Relaxed surfaces of Sc5Pt2In4 (Pbam)

Miller indices refer to the conventional cell with roughly a = 17.4 Å, b = 7.7 Å, c = 3.4 Å. A slab's termination, or an adsorbate's site, needn't be the most stable one. Unless it was free, the lattice is the bulk crystal's, which may come from another functional.

A (100) slab (8 In, 4 Pt and 10 Sc atoms, net moment 1.5 μB), relaxed in r2SCAN with the first 9 atoms held:
22
Lattice="3.3736 0 0 0 7.7223 0 0 0 31.2911" pbc="T T F"
Sc 0 5.801 12.347
Pt 1.687 0.287 12.811
In 1.687 3.303 13.629
Sc 0 0.953 14.782
In 1.687 6.133 15.062
Sc 0 3.861 16.229
In 1.687 1.589 17.397
Sc 0 6.77 17.677
In 1.687 4.419 18.83
Sc 0 0.115 7.634
In 1.687 2.327 8.547
Sc 0 4.841 8.913
In 1.687 7.168 10.068
Pt 1.687 4.165 10.848
Sc 0 1.939 11.326
Pt 1.687 7.435 19.655
Sc 0 1.884 20.118
Sc 0 5.803 21.128
Pt 1.687 3.592 21.578
In 1.687 0.487 22.534
Sc 0 2.964 23.477
In 1.687 5.488 23.908

A (100) slab (16 In, 8 Pt and 20 Sc atoms, net moment 2.5 μB), relaxed in r2SCAN:
44
Lattice="3.3736 0 0 0 15.4445 0 0 0 32.4589" pbc="T T F"
Sc 0 0.119 7.664
In 1.687 2.38 8.482
In 1.687 9.916 8.582
Sc 0 12.472 8.915
Sc 0 4.867 8.985
In 1.687 7.248 9.986
In 1.687 14.837 10.064
Pt 1.687 4.145 10.864
Pt 1.687 11.875 10.866
Sc 0 1.921 11.279
Sc 0 9.662 11.36
Sc 0 5.825 12.359
Sc 0 13.512 12.38
Pt 1.687 0.295 12.793
Pt 1.687 8.002 12.819
In 1.687 3.3 13.62
In 1.687 11.033 13.641
Sc 0 0.958 14.758
Sc 0 8.667 14.775
In 1.687 6.126 15.072
In 1.687 13.86 15.067
Sc 0 3.861 16.229
Sc 0 11.583 16.229
In 1.687 1.597 17.387
In 1.687 9.307 17.392
Sc 0 6.765 17.701
Sc 0 14.5 17.684
In 1.687 4.422 18.839
In 1.687 12.134 18.818
Pt 1.687 15.164 19.64
Pt 1.687 7.427 19.666
Sc 0 1.898 20.1
Sc 0 9.655 20.079
Sc 0 13.504 21.099
Sc 0 5.802 21.18
Pt 1.687 3.577 21.595
Pt 1.687 11.292 21.592
In 1.687 8.329 22.395
In 1.687 0.474 22.473
Sc 0 2.855 23.473
Sc 0 10.695 23.544
In 1.687 13.25 23.877
In 1.687 5.342 23.977
Sc 0 7.604 24.795

A (310) slab (24 In, 12 Pt and 30 Sc atoms, net moment 0.6 μB), relaxed in r2SCAN:
66
Lattice="3.3736 0 0 0 29.0692 0 0 0 29.7135" pbc="T T F"
Sc 0 27.485 7.741
In 1.687 1.077 7.898
In 1.687 21.723 7.97
In 1.687 24.921 8.353
Sc 0 3.567 8.477
Sc 0 19.598 9.527
In 1.687 5.896 9.593
Pt 1.687 27.841 9.739
Pt 1.687 13.732 10.002
Sc 0 15.955 10.03
Sc 0 8.318 10.147
Sc 0 22.93 10.142
In 1.687 10.895 10.317
Pt 1.687 3.012 10.409
Sc 0 0.82 10.717
Pt 1.687 17.958 10.752
Sc 0 26.081 10.864
Sc 0 13.099 11.844
In 1.687 20.88 11.888
Sc 0 4.522 12.102
In 1.687 23.965 12.498
In 1.687 7.274 12.553
In 1.687 15.708 12.6
In 1.687 27.941 12.621
Sc 0 18.457 12.953
In 1.687 2.049 13.148
Sc 0 9.83 13.06
Pt 1.687 4.952 14.267
Sc 0 25.819 14.268
In 1.687 12.025 14.358
Sc 0 22.08 14.464
Pt 1.687 19.891 14.667
Sc 0 0 14.857
Sc 0 14.535 14.857
Pt 1.687 9.178 15.046
Sc 0 6.989 15.25
Sc 0 3.25 15.446
In 1.687 17.044 15.355
Pt 1.687 24.117 15.446
In 1.687 27.02 16.566
Sc 0 19.24 16.654
Sc 0 10.613 16.761
In 1.687 1.128 17.092
In 1.687 13.361 17.114
In 1.687 5.104 17.215
In 1.687 21.795 17.161
Sc 0 24.547 17.612
In 1.687 8.189 17.825
Sc 0 15.97 17.869
Sc 0 2.988 18.849
Pt 1.687 11.112 18.962
Sc 0 28.249 18.996
Pt 1.687 26.057 19.304
In 1.687 18.174 19.397
Sc 0 6.139 19.572
Sc 0 20.751 19.566
Sc 0 13.114 19.683
Pt 1.687 15.337 19.712
Pt 1.687 1.228 19.974
In 1.687 23.174 20.12
Sc 0 9.471 20.186
Sc 0 25.502 21.237
In 1.687 4.148 21.361
In 1.687 7.346 21.744
In 1.687 27.993 21.816
Sc 0 1.584 21.972

A (010) slab (16 In, 8 Pt and 20 Sc atoms, net moment 2.8 μB), relaxed in r2SCAN:
44
Lattice="3.3736 0 0 0 17.5589 0 0 0 30.3266" pbc="T T F"
In 1.687 9.824 7.713
Sc 0 12.519 7.768
Sc 0 7.287 8.508
In 1.687 15.008 8.722
Pt 1.687 5.36 9.316
Sc 0 17.514 9.26
In 1.687 2.627 9.674
Pt 1.687 12.195 9.765
Sc 0 10.232 10.416
In 1.687 7.686 11.011
Sc 0 4.989 11.371
Sc 0 13.693 11.403
In 1.687 16.398 11.569
Sc 0 1.481 12.152
In 1.687 11.377 12.749
Pt 1.687 3.434 12.883
Sc 0 8.794 13.294
Pt 1.687 14.147 13.561
In 1.687 6.199 13.829
Sc 0 16.128 14.144
In 1.687 1.161 14.719
Sc 0 3.87 15.103
Sc 0 12.65 15.224
In 1.687 9.94 15.607
Sc 0 7.349 16.183
In 1.687 14.979 16.497
Pt 1.687 5.367 16.766
Sc 0 0.015 17.032
Pt 1.687 12.213 17.443
In 1.687 2.598 17.577
Sc 0 10.261 18.175
In 1.687 7.618 18.758
Sc 0 4.913 18.924
Sc 0 13.769 18.955
In 1.687 16.465 19.315
Sc 0 1.453 19.911
Pt 1.687 3.415 20.561
In 1.687 11.407 20.652
Pt 1.687 14.14 21.01
Sc 0 8.735 21.067
In 1.687 6.228 21.605
Sc 0 16.067 21.818
In 1.687 1.044 22.614
Sc 0 3.74 22.559

A (401) slab (32 In, 16 Pt and 40 Sc atoms, net moment 4.5 μB), relaxed in r2SCAN:
88
Lattice="7.7223 0 0 0 22.1454 0 0 0 24.6889" pbc="T T F"
Sc 0.996 9.937 7.591
Sc 2.865 21.009 7.591
In 2.282 1.951 7.697
In 1.58 13.024 7.697
Pt 0.381 7.374 7.77
Pt 3.48 18.447 7.77
In 3.302 7.932 8.073
In 0.559 19.005 8.073
Sc 1.95 5.117 8.16
Sc 1.912 16.189 8.16
Sc 0.057 0.007 8.363
Sc 3.804 11.08 8.363
In 7.169 3.04 8.575
In 4.414 14.112 8.575
Sc 5.832 5.985 8.719
In 6.066 9.17 8.717
Sc 5.751 17.058 8.719
In 5.518 20.243 8.717
Pt 4.149 3.778 9.007
Pt 7.435 14.851 9.007
Sc 4.797 1.174 9.216
Sc 6.786 12.246 9.216
Sc 0.906 7.857 10.16
Sc 2.955 18.93 10.16
Pt 0.286 5.231 10.274
Pt 3.575 16.304 10.274
In 1.574 10.972 10.43
In 2.287 22.045 10.43
Sc 2.067 3.117 10.734
Sc 1.794 14.189 10.734
In 3.33 5.978 10.76
In 0.532 17.05 10.76
Sc 3.87 9.042 10.993
Sc 7.713 20.115 10.993
In 7.191 1.037 11.218
In 4.392 12.11 11.218
Sc 5.741 3.865 11.284
Sc 5.843 14.937 11.284
In 6.114 7.031 11.639
In 5.469 18.104 11.639
Pt 4.17 1.642 11.8
Pt 7.413 12.714 11.8
Sc 6.735 10.146 11.876
Sc 4.848 21.219 11.876
Sc 0.987 5.832 12.813
Sc 2.874 16.905 12.813
Pt 0.309 3.264 12.889
Pt 3.552 14.336 12.889
In 1.608 8.947 13.05
In 2.253 20.02 13.05
Sc 1.879 1.041 13.405
Sc 1.982 12.114 13.405
In 3.33 3.869 13.471
In 0.531 14.941 13.471
Sc 3.852 6.936 13.696
Sc 0.009 18.009 13.696
In 4.393 10 13.929
In 7.191 21.073 13.929
Sc 5.929 1.789 13.954
Sc 5.655 12.862 13.954
In 6.149 5.006 14.259
In 5.435 16.079 14.259
Pt 7.436 10.747 14.415
Pt 4.148 21.82 14.415
Sc 6.816 8.121 14.529
Sc 4.767 19.194 14.529
Sc 0.936 3.732 15.473
Sc 2.925 14.804 15.473
Pt 0.288 1.127 15.681
Pt 3.573 12.2 15.681
In 1.657 6.808 15.972
Sc 1.89 9.993 15.97
In 2.204 17.881 15.972
Sc 1.971 21.066 15.97
In 3.308 1.866 16.113
In 0.553 12.938 16.113
Sc 3.918 4.898 16.326
Sc 7.666 15.971 16.326
Sc 5.773 10.861 16.529
Sc 5.811 21.934 16.529
In 4.42 8.046 16.616
In 7.163 19.118 16.616
Pt 7.342 8.604 16.918
Pt 4.242 19.677 16.918
In 6.143 2.955 16.992
In 5.441 14.027 16.992
Sc 6.727 6.042 17.097
Sc 4.857 17.114 17.097

A (110) slab (16 In, 8 Pt and 20 Sc atoms, net moment 1 μB), relaxed in r2SCAN with the first 17 atoms held:
44
Lattice="3.3736 0 0 0 19.182 0 0 0 28.0154" pbc="T T F"
Sc 0 13.3 11.324
Sc 0 2.773 11.716
Sc 0 9.745 11.81
In 1.687 0.155 12.505
Pt 1.687 4.792 12.634
Sc 0 16.686 12.975
Pt 1.687 14.614 13.159
In 1.687 7.607 13.445
In 1.687 11.747 13.497
In 1.687 2.605 14.519
Sc 0 5.257 14.842
Sc 0 0 15.055
Sc 0 9.591 15.055
Sc 0 13.925 15.267
In 1.687 16.577 15.591
In 1.687 7.435 16.613
In 1.687 11.575 16.664
In 1.687 18.707 7.425
Sc 0 16.098 7.917
Sc 0 2.13 7.976
Sc 0 6.37 8.027
Sc 0 10.953 8.436
In 1.687 13.555 8.38
In 1.687 8.472 9.354
In 1.687 4.317 9.47
Pt 1.687 1.421 9.887
Sc 0 18.51 10.106
Pt 1.687 11.298 10.411
In 1.687 15.873 10.498
Sc 0 6.325 11.215
Pt 1.687 4.6 16.974
Sc 0 2.542 17.127
Pt 1.687 14.403 17.483
In 1.687 19.135 17.569
Sc 0 9.391 18.319
Sc 0 16.475 18.252
Sc 0 5.906 18.767
Sc 0 12.905 18.985
In 1.687 3.225 19.714
Pt 1.687 7.965 19.669
Sc 0 0.57 20.025
Pt 1.687 17.659 20.015
In 1.687 10.739 20.488
In 1.687 14.958 20.552

A (210) slab (32 In, 16 Pt and 40 Sc atoms, net moment 1.1 μB), relaxed in r2SCAN:
88
Lattice="3.3736 0 0 0 46.7696 0 0 0 26.4968" pbc="T T F"
Sc 0 4.016 7.665
In 1.687 41.011 7.859
In 1.687 17.479 7.962
In 1.687 6.461 8.244
In 1.687 29.873 8.249
Pt 1.687 32.737 8.23
Pt 1.687 9.304 8.472
Sc 0 34.91 8.673
Sc 0 23.194 8.812
Sc 0 11.477 8.942
In 1.687 20.574 8.916
Sc 0 38.596 8.888
In 1.687 44.113 8.905
Sc 0 46.737 8.853
Sc 0 15.115 9.114
In 1.687 25.789 9.46
In 1.687 2.495 9.653
Pt 1.687 36.742 9.764
Sc 0 31.798 9.944
Pt 1.687 13.296 10.044
Sc 0 8.34 10.163
Sc 0 41.78 10.212
Sc 0 18.287 10.306
Sc 0 28.203 10.312
Sc 0 4.897 10.712
Pt 1.687 23.191 10.834
Pt 1.687 46.656 10.901
In 1.687 34.181 11.155
In 1.687 10.751 11.425
In 1.687 39.387 11.443
Sc 0 21.266 11.615
Sc 0 44.711 11.619
In 1.687 15.926 11.658
Sc 0 36.79 12.014
In 1.687 30.141 12.068
Sc 0 25.053 12.165
Pt 1.687 27.227 12.222
Sc 0 1.68 12.319
Sc 0 13.363 12.318
In 1.687 6.783 12.408
Pt 1.687 3.844 12.524
In 1.687 42.291 12.725
In 1.687 18.881 12.791
Sc 0 32.514 13.112
Sc 0 9.155 13.385
In 1.687 22.789 13.705
In 1.687 46.148 13.772
Pt 1.687 37.825 13.972
In 1.687 34.887 14.088
Sc 0 28.306 14.179
Sc 0 39.989 14.178
Pt 1.687 14.442 14.275
Sc 0 16.616 14.332
In 1.687 11.528 14.429
Sc 0 4.879 14.483
In 1.687 25.743 14.838
Sc 0 20.403 14.882
Sc 0 43.728 14.877
In 1.687 2.282 15.054
In 1.687 30.918 15.072
In 1.687 7.489 15.341
Pt 1.687 41.783 15.596
Pt 1.687 18.478 15.663
Sc 0 36.772 15.785
Sc 0 13.466 16.184
Sc 0 23.382 16.191
Sc 0 33.329 16.333
Sc 0 46.659 16.284
Pt 1.687 28.374 16.453
Sc 0 9.872 16.553
Pt 1.687 4.928 16.733
In 1.687 39.174 16.844
In 1.687 15.88 17.036
Sc 0 26.555 17.383
Sc 0 3.073 17.609
In 1.687 21.095 17.581
Sc 0 30.193 17.555
Sc 0 41.702 17.644
In 1.687 44.326 17.592
Sc 0 18.476 17.685
Sc 0 6.759 17.823
Pt 1.687 32.366 18.025
In 1.687 11.796 18.248
Pt 1.687 8.932 18.267
In 1.687 35.208 18.253
In 1.687 24.19 18.535
In 1.687 0.659 18.638
Sc 0 37.653 18.832

A (120) slab (24 In, 12 Pt and 30 Sc atoms, net moment 1.5 μB), relaxed in r2SCAN with the first 22 atoms held:
66
Lattice="3.3736 0 0 0 35.9569 0 0 0 25.5138" pbc="T T F"
In 1.687 24.925 11.221
In 1.687 14.489 11.317
Sc 0 17.149 11.303
In 1.687 19.809 11.29
In 1.687 9.374 11.386
Sc 0 22.345 12.128
In 1.687 28.973 12.085
Sc 0 3.375 12.346
Pt 1.687 31.85 12.318
Sc 0 33.919 12.545
In 1.687 0.653 12.605
Sc 0 6.956 12.569
Pt 1.687 11.975 12.735
Sc 0 26.553 13.189
Pt 1.687 5.174 13.643
Sc 0 10.193 13.808
In 1.687 16.496 13.773
Sc 0 19.188 13.833
Sc 0 13.774 14.031
Pt 1.687 21.256 14.06
Sc 0 30.761 14.249
In 1.687 24.133 14.293
In 1.687 0.906 7.527
In 1.687 5.918 7.474
Sc 0 34.218 7.488
In 1.687 31.609 7.578
In 1.687 26.57 7.663
In 1.687 10.201 8.344
Sc 0 3.502 8.437
In 1.687 17.837 8.644
Pt 1.687 12.972 8.688
Sc 0 24.097 8.716
Sc 0 15.064 8.766
Sc 0 20.491 8.83
Pt 1.687 29.139 8.906
Sc 0 7.758 9.259
Pt 1.687 22.34 9.788
Sc 0 27.408 10.01
In 1.687 33.599 9.987
Sc 0 0.349 10.098
Pt 1.687 2.422 10.265
Sc 0 30.854 10.261
In 1.687 5.342 10.516
Sc 0 11.998 10.524
In 1.687 2.6 15.022
In 1.687 7.781 15.038
In 1.687 33.319 15.004
Sc 0 0.014 15.119
In 1.687 28.127 15.201
Sc 0 5.139 15.829
In 1.687 11.73 15.869
Sc 0 22.213 16.047
Pt 1.687 14.764 16.133
Sc 0 16.852 16.384
Sc 0 25.663 16.431
In 1.687 19.518 16.51
Pt 1.687 30.814 16.58
Sc 0 9.389 17.056
Pt 1.687 23.897 17.404
Sc 0 29.073 17.521
Sc 0 32.711 17.503
Sc 0 2.149 17.602
Sc 0 13.491 17.621
Pt 1.687 4.244 17.688
In 1.687 35.336 17.784
In 1.687 7.018 18.079

A (320) slab (32 In, 16 Pt and 40 Sc atoms, net moment 2.4 μB), relaxed in r2SCAN with the first 44 atoms held:
88
Lattice="3.3736 0 0 0 42.071 0 0 0 29.7619" pbc="T T F"
Sc 0 2.173 11.751
In 1.687 30.59 11.926
In 1.687 11.318 11.998
Pt 1.687 4.317 12.316
Sc 0 18.909 12.285
Pt 1.687 33.502 12.253
In 1.687 7.229 12.643
In 1.687 26.501 12.571
Sc 0 35.646 12.818
In 1.687 41.795 12.968
In 1.687 16.431 13.251
Sc 0 13.763 13.377
Pt 1.687 23.731 13.386
Sc 0 9.455 13.896
Sc 0 21.719 13.915
Sc 0 28.757 13.898
Sc 0 32.223 13.894
Sc 0 39.261 13.877
Sc 0 5.146 14.415
Pt 1.687 37.249 14.406
In 1.687 2.478 14.541
In 1.687 19.185 14.824
Sc 0 25.334 14.974
In 1.687 11.68 15.149
In 1.687 34.48 15.221
Sc 0 0 15.507
Pt 1.687 14.592 15.476
Pt 1.687 27.479 15.539
In 1.687 7.591 15.794
In 1.687 30.391 15.866
Sc 0 16.737 16.041
In 1.687 22.886 16.191
In 1.687 39.593 16.474
Pt 1.687 4.822 16.609
Sc 0 36.925 16.6
Sc 0 2.81 17.138
Sc 0 9.848 17.121
Sc 0 13.314 17.117
Sc 0 20.352 17.1
Sc 0 32.616 17.119
Pt 1.687 18.34 17.629
Sc 0 28.308 17.638
In 1.687 25.64 17.764
In 1.687 0.276 18.047
Sc 0 5.114 7.536
In 1.687 40.302 8.067
Sc 0 0.91 8.177
In 1.687 7.473 8.432
Pt 1.687 10.287 9.048
Sc 0 37.808 8.997
In 1.687 3.323 9.277
Sc 0 12.421 9.725
In 1.687 18.528 9.813
In 1.687 35.368 9.876
Pt 1.687 0.528 10.173
Sc 0 32.787 10.385
Sc 0 9.061 10.573
Sc 0 16.016 10.578
Sc 0 5.584 10.672
Sc 0 40.575 10.745
Sc 0 28.334 10.792
Pt 1.687 14.051 11.124
In 1.687 21.404 11.199
Sc 0 24.07 11.384
In 1.687 38.038 11.571
Sc 0 6.429 18.156
In 1.687 15.496 18.525
In 1.687 34.865 18.45
Pt 1.687 8.622 18.673
Pt 1.687 37.761 18.718
Sc 0 23.119 18.765
In 1.687 30.745 18.866
In 1.687 11.484 19.061
Sc 0 39.899 19.162
In 1.687 3.948 19.553
Sc 0 17.991 19.607
In 1.687 20.635 19.85
Pt 1.687 28.02 19.864
Sc 0 1.374 20.325
Sc 0 32.947 20.339
Sc 0 26.049 20.431
Sc 0 36.56 20.479
Pt 1.687 41.381 20.701
In 1.687 23.536 21.216
Sc 0 29.678 21.204
In 1.687 38.818 21.7
Pt 1.687 31.777 21.913
In 1.687 34.635 22.268

A (111) slab (32 In, 16 Pt and 40 Sc atoms, net moment 1 μB), relaxed in r2SCAN:
88
Lattice="8.427 0 0 1.3506 17.829 0 0 0 27.2476" pbc="T T F"
Sc 4.367 4.697 7.696
Sc 3.429 8.205 7.827
In 1.516 3.348 7.897
Sc 7.126 2.149 8.231
In 8.904 8.413 8.318
In 7.683 12.247 8.335
In 4.087 1.759 8.517
Pt 6.96 14.865 8.502
Pt 2.29 6.02 8.626
Sc 6.208 9.483 9.048
Sc 1.379 0.579 9.101
Sc 4.672 13.431 9.095
In 8.475 17.104 9.14
Sc 8.031 5.476 9.18
In 3.471 10.564 9.608
Pt 1.897 12.863 9.565
Pt 5.846 3.904 9.7
In 5.13 6.729 9.839
Sc 5.528 16.644 9.83
In 2.634 15.537 10.088
Sc 9.008 10.7 10.463
Sc 3.154 4.268 10.593
Sc 2.261 7.691 10.738
Sc 8.156 14.24 10.712
In 8.593 2.847 10.851
Sc 5.737 1.638 11.184
In 7.665 7.902 11.236
In 6.125 11.683 11.284
Pt 5.341 14.479 11.429
Pt 0.907 5.528 11.588
In 2.755 1.223 11.712
Sc 3.076 12.899 11.953
Sc 9.751 17.787 12.032
Sc 4.878 8.92 12.06
Sc 6.625 4.972 12.181
Pt 8.839 12.299 12.627
In 7.013 16.599 12.562
Pt 4.471 3.336 12.815
In 2.164 9.961 12.936
In 3.716 6.138 12.993
Sc 4.021 16.192 12.952
In 1.206 14.972 13.44
Sc 1.759 3.694 13.534
Sc 7.579 10.125 13.514
Sc 0.848 7.168 13.733
Sc 6.668 13.599 13.714
In 7.221 2.321 13.808
Sc 4.406 1.101 14.296
In 6.263 7.332 14.311
In 4.711 11.155 14.255
Pt 3.957 13.957 14.433
Pt 8.015 4.994 14.621
In 1.414 0.694 14.686
Sc 1.802 12.321 15.067
Sc 3.549 8.373 15.187
Sc 8.454 17.335 15.215
Sc 5.351 4.394 15.294
In 5.672 16.07 15.535
Pt 7.52 11.765 15.66
Pt 3.086 2.814 15.818
In 2.302 5.61 15.963
In 0.762 9.391 16.012
Sc 2.69 15.655 16.063
In 8.261 14.446 16.397
Sc 0.271 3.053 16.535
Sc 6.166 9.602 16.51
Sc 5.273 13.025 16.655
Sc 7.846 6.593 16.785
In 5.793 1.756 17.16
Sc 2.899 0.649 17.418
In 3.297 10.564 17.409
Pt 2.581 13.389 17.548
In 4.957 6.729 17.639
Pt 6.53 4.43 17.683
In 8.379 0.189 18.108
Sc 8.823 11.817 18.068
Sc 7.049 16.714 18.146
Sc 3.755 3.862 18.153
Sc 2.219 7.81 18.2
Pt 6.137 11.273 18.622
Pt 1.467 2.428 18.745
In 4.34 15.534 18.73
In 0.744 5.046 18.913
In 7.95 8.88 18.93
Sc 1.301 15.143 19.017
Sc 4.998 9.088 19.421
In 6.911 13.945 19.351
Sc 4.06 12.596 19.552

A (201) slab (32 In, 16 Pt and 40 Sc atoms, net moment 3.2 μB), relaxed in r2SCAN:
88
Lattice="7.7223 0 0 0 18.8107 0 0 0 27.8607" pbc="T T F"
Sc 1.948 5.947 7.678
Sc 5.769 6.912 8.017
In 2.284 2.895 8.069
In 1.59 12.306 8.078
In 7.16 4.166 8.612
Sc 0.946 9.312 8.705
In 4.322 13.687 8.673
Sc 2.909 18.666 8.76
Pt 4.118 5.023 8.858
Pt 7.562 14.398 8.867
Sc 0.061 1.223 9.248
Sc 3.843 10.706 9.184
Pt 0.259 6.847 9.456
Pt 3.607 16.246 9.644
Sc 4.814 2.549 9.72
In 3.321 7.707 9.726
Sc 6.792 12.092 9.731
In 0.561 16.989 9.662
In 6.13 9.025 10.245
In 5.492 18.326 10.162
Sc 1.846 14.298 10.571
Sc 1.989 4.912 10.677
Sc 5.87 15.223 10.882
Sc 5.76 5.831 11.016
In 2.28 1.696 11.226
In 1.597 11.119 11.184
In 7.168 3.025 11.727
In 4.418 12.44 11.719
Sc 0.931 8.043 11.797
Sc 2.941 17.464 11.818
Pt 4.157 3.8 11.988
Pt 7.437 13.194 12.066
Sc 3.863 9.388 12.324
Sc 7.712 18.802 12.322
Pt 0.266 5.617 12.704
Pt 3.602 15.009 12.675
Sc 4.803 1.358 12.902
Sc 6.779 10.746 12.87
In 3.299 6.397 13.038
In 0.561 15.808 12.99
In 6.132 7.722 13.542
In 5.466 17.119 13.499
Sc 1.957 3.622 13.766
Sc 1.945 13.048 13.75
Sc 5.777 4.552 14.11
Sc 5.765 13.978 14.095
In 1.59 9.878 14.319
In 2.256 0.482 14.362
In 4.423 11.204 14.823
In 7.162 1.792 14.871
Sc 0.944 6.855 14.991
Sc 2.919 16.242 14.959
Pt 4.12 2.592 15.186
Pt 7.457 11.984 15.157
Sc 3.859 8.213 15.536
Sc 0.011 17.609 15.538
Pt 0.285 4.406 15.794
Pt 3.565 13.8 15.872
Sc 4.781 0.137 16.042
In 3.304 5.161 16.142
Sc 6.791 9.558 16.064
In 0.554 14.576 16.133
In 5.443 15.905 16.635
In 6.125 6.482 16.676
Sc 1.962 11.769 16.845
Sc 1.852 2.377 16.979
Sc 5.733 12.689 17.184
Sc 5.877 3.302 17.29
In 1.592 8.575 17.616
In 2.23 18.086 17.698
Sc 0.931 5.509 18.13
In 4.401 9.893 18.134
Sc 2.908 15.051 18.141
In 7.161 0.612 18.199
Pt 4.115 1.355 18.217
Pt 7.463 10.754 18.405
Sc 7.661 16.378 18.613
Sc 3.879 6.895 18.676
Pt 0.16 3.202 18.994
Pt 3.604 12.578 19.003
Sc 4.813 17.745 19.101
In 3.4 3.913 19.188
Sc 6.776 8.288 19.156
In 0.562 13.434 19.249
In 6.132 5.294 19.783
Sc 1.953 10.689 19.844
In 5.439 14.706 19.791
Sc 5.775 11.654 20.182

A (011) slab (32 In, 16 Pt and 40 Sc atoms, net moment 1.5 μB), relaxed in r2SCAN:
88
Lattice="8.427 0 0 0 17.5589 0 0 0 28.049" pbc="T T F"
Sc 5.646 1.482 7.617
In 2.719 1.106 8.086
Sc 6.554 4.923 8.119
In 3.693 6.215 8.55
Sc 8.41 0.046 8.638
Pt 4.257 14.023 8.669
Pt 4.475 3.455 8.81
In 5.683 16.393 8.913
In 4.995 11.421 8.962
Sc 0.872 7.306 9.056
Sc 1.793 3.859 9.432
In 6.26 7.701 9.377
Sc 1.975 12.724 9.504
Sc 2.786 15.987 9.703
In 7.301 2.554 9.902
Sc 3.553 8.801 10.143
Pt 7.619 12.23 10.069
Pt 8.046 5.336 10.225
In 8.341 14.954 10.166
In 0.806 9.986 10.466
Sc 4.448 1.449 10.598
In 1.443 1.12 11.047
Sc 5.35 4.841 11.037
Sc 5.433 13.791 10.954
Sc 6.326 10.23 11.291
In 2.366 6.197 11.506
Pt 2.624 14.14 11.644
Sc 7.063 17.518 11.656
Pt 3.095 3.425 11.798
Sc 7.929 7.329 12.049
In 3.415 11.361 11.955
Sc 0.377 12.658 12.406
In 4.316 16.407 12.388
Sc 0.404 3.872 12.494
In 4.933 7.626 12.642
Sc 1.316 16.109 12.842
In 5.913 2.576 13.077
Sc 2.158 8.788 13.202
Pt 6.148 12.195 13.155
Pt 6.666 5.367 13.384
In 6.933 14.971 13.504
Sc 3.039 1.447 13.637
In 7.874 9.93 13.885
Sc 3.938 4.891 14.023
Sc 3.976 13.671 14.026
In 0.04 1.151 14.164
Sc 4.874 10.226 14.412
In 0.98 6.192 14.545
Pt 1.247 14.146 14.665
Sc 5.756 0.009 14.847
Pt 1.765 3.416 14.894
In 2 11.355 14.972
Sc 6.597 7.329 15.207
In 2.98 16.406 15.407
Sc 7.537 3.879 15.643
Sc 7.509 12.652 15.555
In 3.598 7.627 15.661
Sc 8.411 16.109 16
In 4.498 2.582 16.094
Pt 4.818 12.204 16.251
Pt 5.29 5.361 16.405
Sc 0.851 8.738 16.393
In 5.548 14.977 16.543
Sc 1.588 1.45 16.758
In 6.471 9.9 17.002
Sc 2.564 13.621 17.012
Sc 2.48 5.011 17.095
Sc 3.465 10.229 17.451
In 7.108 1.207 17.583
Pt 8.294 14.116 17.824
Sc 4.36 0.021 17.906
In 7.999 6.174 17.883
Pt 0.295 3.451 17.98
In 0.612 11.334 18.147
Sc 5.128 7.208 18.346
Sc 5.938 3.945 18.545
Sc 6.12 12.638 18.617
In 1.654 16.48 18.672
Sc 7.041 16.086 18.993
In 2.918 2.642 19.087
In 2.231 7.614 19.136
Pt 3.438 12.235 19.239
Pt 3.656 5.244 19.38
Sc 7.93 8.825 19.411
In 4.221 14.994 19.499
Sc 1.36 13.702 19.93
In 5.195 9.885 19.963
Sc 2.268 10.262 20.432
